Relaxed surfaces of Ti8C7 (P-1)

Miller indices refer to the conventional cell with roughly a = 5.3 Å, b = 5.3 Å, c = 6.1 Å, alpha = 106.8°, beta = 90.0°, gamma = 80.4°. A slab's termination, or an adsorbate's site, needn't be the most stable one. Unless it was free, the lattice is the bulk crystal's, which may come from another functional.

A (2-10) slab (35 C and 40 Ti atoms), relaxed in r2SCAN:
75
Lattice="6.1429 0 0 -3.035 12.2197 0 0 0 23.587" pbc="T T F"
C 4.616 1.534 7.421
C 4.633 4.588 7.382
C 1.575 7.616 7.409
Ti 3.1 9.204 7.428
C -1.51 10.683 7.435
C 1.553 1.572 7.461
Ti -0.077 2.963 7.533
Ti 3.175 2.975 7.54
Ti -0.057 6.2 7.52
C -1.518 7.643 7.467
C 1.585 10.686 7.465
Ti 0.046 12.196 7.532
Ti 3.159 6.227 7.57
Ti 0.033 9.194 7.587
Ti 3.107 12.172 7.577
Ti 1.55 1.558 9.53
C 0.026 3.06 9.608
C 3.073 3.064 9.599
Ti 4.633 4.583 9.6
C 0.026 6.127 9.593
C 3.094 6.156 9.614
Ti 1.496 7.576 9.626
C 0.034 9.177 9.62
Ti 1.521 10.736 9.645
C -3.024 12.193 9.629
C 0.037 12.214 9.633
Ti 4.618 1.529 9.692
Ti 1.547 4.552 9.707
Ti -1.443 7.612 9.667
Ti -1.44 10.775 9.671
Ti 3.103 6.157 11.692
C 4.618 1.54 11.793
Ti -0.05 3.118 11.776
Ti 3.154 3.152 11.799
C 1.557 4.563 11.779
C 4.621 4.585 11.789
Ti 0.02 6.134 11.812
C 1.582 7.647 11.788
C -1.524 7.652 11.799
Ti 0.039 9.165 11.775
C -1.498 10.736 11.808
C 1.581 10.713 11.798
Ti 3.047 12.147 11.788
Ti 0.109 12.181 11.811
Ti 3.099 9.142 11.895
Ti 4.618 1.55 13.895
Ti 1.499 4.524 13.916
Ti 4.68 4.563 13.942
Ti 1.501 7.687 13.92
Ti -1.488 10.746 13.88
C 0.02 0.015 13.988
C 3.068 0.019 13.979
C 0.022 3.085 13.954
C 3.083 3.106 13.958
C 0.024 6.122 13.967
Ti -1.437 7.723 13.961
C 3.108 9.143 13.973
C 0.033 9.171 13.994
Ti 1.569 10.715 13.987
Ti 1.543 1.521 14.057
Ti 6.062 0.104 16.047
Ti 3.094 3.127 16.01
Ti 0.026 6.105 16
Ti 3.042 9.072 16.017
Ti 3.171 0.116 16.054
C 1.54 1.507 16.126
Ti 0.012 3.103 16.055
C 4.617 4.612 16.122
C 1.576 7.655 16.12
Ti 0.115 9.098 16.066
C 4.621 1.545 16.166
C 1.569 4.616 16.152
Ti 3.101 6.095 16.159
C -1.517 7.683 16.178
C 1.569 10.711 16.205

A (112) slab (35 C and 40 Ti atoms), relaxed in r2SCAN:
75
Lattice="6.8606 0 0 -1.3933 10.9683 0 0 0 23.5153" pbc="T T F"
C 6.166 2.095 7.367
C 3.412 3.456 7.374
C 4.781 6.237 7.418
C 2.061 7.601 7.43
Ti 4.123 8.224 7.413
C -0.714 8.972 7.395
C 3.398 10.326 7.406
Ti 4.226 1.495 7.504
Ti 1.327 2.915 7.504
Ti 5.453 4.173 7.517
C 0.673 4.839 7.452
Ti 2.756 5.556 7.541
Ti -0.047 6.897 7.535
Ti 1.418 9.496 7.514
Ti 5.342 10.945 7.527
Ti 0.676 4.835 9.55
C 6.843 0.018 9.564
C 4.103 1.413 9.581
Ti 6.196 2.129 9.62
C 1.358 2.795 9.572
Ti 3.389 3.471 9.603
C 5.482 4.178 9.6
C 2.73 5.557 9.598
Ti 4.835 6.121 9.626
C -0.029 6.909 9.604
Ti 1.956 7.535 9.648
Ti -0.632 9.016 9.593
C 1.351 9.642 9.563
Ti 3.353 10.416 9.605
Ti 2.031 0.742 9.657
Ti 6.815 0.046 11.748
Ti 4.119 1.412 11.675
Ti 2.812 5.603 11.744
C 2.054 0.757 11.752
C 6.158 2.134 11.759
Ti 1.41 2.697 11.755
C 3.411 3.479 11.763
Ti 5.378 4.109 11.772
C 4.779 6.233 11.752
Ti -0.081 7.015 11.761
C 2.032 7.578 11.757
Ti 4.071 8.3 11.84
C -0.725 8.955 11.763
Ti 1.374 9.666 11.767
C 3.398 10.34 11.758
Ti 1.961 0.696 13.922
Ti 6.234 2.177 13.868
C 1.358 2.803 13.912
Ti 3.355 3.591 13.889
C 5.46 4.155 13.917
C 2.707 5.534 13.915
Ti 4.801 6.241 13.912
C -0.029 6.917 13.943
Ti 1.994 7.583 13.895
C 4.087 8.299 13.935
Ti -0.702 8.97 13.858
Ti 3.444 10.264 13.91
C 6.838 0.07 13.952
Ti 0.653 4.877 13.965
C 1.346 9.694 13.952
Ti 6.771 0.216 16.001
Ti 1.376 2.815 15.981
Ti 5.434 4.156 15.974
Ti 2.737 5.539 15.999
Ti 0.002 6.797 16.011
Ti 3.964 8.217 16.012
Ti 1.455 9.735 15.988
C 2.043 0.74 16.121
Ti 4.066 1.488 16.102
C 6.129 2.111 16.085
C 3.408 3.475 16.098
C 0.657 4.873 16.063
C 4.778 6.255 16.142
C 2.024 7.617 16.148
C 3.399 10.355 16.109

A (111) slab (28 C and 32 Ti atoms), relaxed in r2SCAN:
60
Lattice="6.8606 0 0 2.0412 7.8558 0 0 0 26.3234" pbc="T T F"
Ti 6.668 1.559 7.41
C 4.844 0.946 7.552
Ti 2.875 0.314 7.815
C 2.727 7.693 7.813
Ti 7.551 6.915 8.116
C 5.496 6.355 8.267
C 1.366 5.046 8.615
Ti 3.396 5.74 8.569
Ti 6.165 4.481 8.94
C 4.08 3.806 9.037
C 6.833 2.414 9.245
Ti 2.044 3.18 9.282
Ti 4.723 1.912 9.497
C 2.754 1.113 9.692
Ti 0.783 0.509 9.936
Ti 5.388 6.948 10.423
C 3.407 6.346 10.538
Ti 8.268 5.59 10.783
C 6.157 5.03 10.904
Ti 4.113 4.317 11.067
C 2.052 3.704 11.271
Ti 6.81 3.013 11.466
C 4.795 2.366 11.63
Ti 2.773 1.735 11.843
C 0.666 1.047 12.019
Ti 5.463 0.437 12.287
C 5.471 7.579 12.409
Ti 3.353 7.032 12.577
C 8.212 6.281 12.776
Ti 6.248 5.673 12.95
Ti 1.95 4.24 13.373
C 6.847 3.632 13.547
Ti 4.845 2.882 13.747
C 2.727 2.334 13.915
Ti 0.694 1.62 14.036
C 5.491 1.011 14.304
Ti 3.384 0.322 14.481
C 3.403 7.547 14.694
Ti 8.248 6.9 14.857
C 6.146 6.209 15.052
Ti 4.085 5.596 15.257
C 2.041 4.883 15.419
Ti 6.791 4.323 15.54
C 4.792 3.568 15.785
Ti 2.81 2.965 15.9
Ti 5.374 1.548 16.387
C 3.403 0.945 16.631
Ti 1.434 0.145 16.826
Ti 6.154 6.733 17.041
C 8.226 7.499 17.078
C 4.118 6.107 17.286
Ti 2.033 5.432 17.384
C 6.832 4.868 17.708
Ti 4.803 4.173 17.755
C 2.702 3.559 18.056
Ti 7.508 2.999 18.207
Ti 3.282 1.744 18.509
C 5.471 2.221 18.51
C 1.312 1.112 18.772
Ti 6.349 0.498 18.914

A (01-1) slab (21 C and 24 Ti atoms), relaxed in r2SCAN:
45
Lattice="5.2996 0 0 -0.8587 6.7881 0 0 0 27.6404" pbc="T T F"
Ti 4.173 2.08 7.435
C 3.398 3.86 7.645
Ti 2.54 5.783 8.019
C 2.638 1.023 8.073
Ti 1.753 3.014 8.616
C 0.926 4.982 8.766
Ti 0.932 0.109 9.121
C -0.038 2.088 9.185
Ti 4.405 4.065 9.453
C 3.551 5.979 9.836
Ti 3.556 1.18 10.165
C 2.623 3.121 10.457
Ti 1.88 5.113 10.747
C 1.737 0.24 10.987
Ti 0.913 2.124 11.267
Ti 4.394 6.182 11.875
C 4.424 1.291 12.115
Ti 3.43 3.208 12.428
C 2.671 5.184 12.676
Ti 2.604 0.34 12.994
C 1.747 2.338 13.241
Ti 0.916 4.266 13.643
C 0.008 6.233 13.82
Ti -0.041 1.412 13.997
C 4.428 3.341 14.399
Ti 3.571 5.339 14.646
C 3.504 0.495 14.964
Ti 2.745 2.471 15.212
C 1.751 4.388 15.525
Ti 0.922 6.285 15.765
Ti -0.037 3.555 16.373
C 4.438 5.439 16.653
Ti 4.295 0.566 16.894
C 3.552 2.557 17.184
Ti 2.619 4.499 17.476
C 1.766 6.487 17.804
Ti 1.77 1.614 18.188
C 0.913 3.59 18.455
Ti -0.057 5.57 18.52
C -0.051 0.697 18.875
Ti 4.422 2.665 19.024
C 3.537 4.655 19.567
Ti 2.776 6.684 19.621
C 2.777 1.819 19.995
Ti 2.002 3.599 20.205
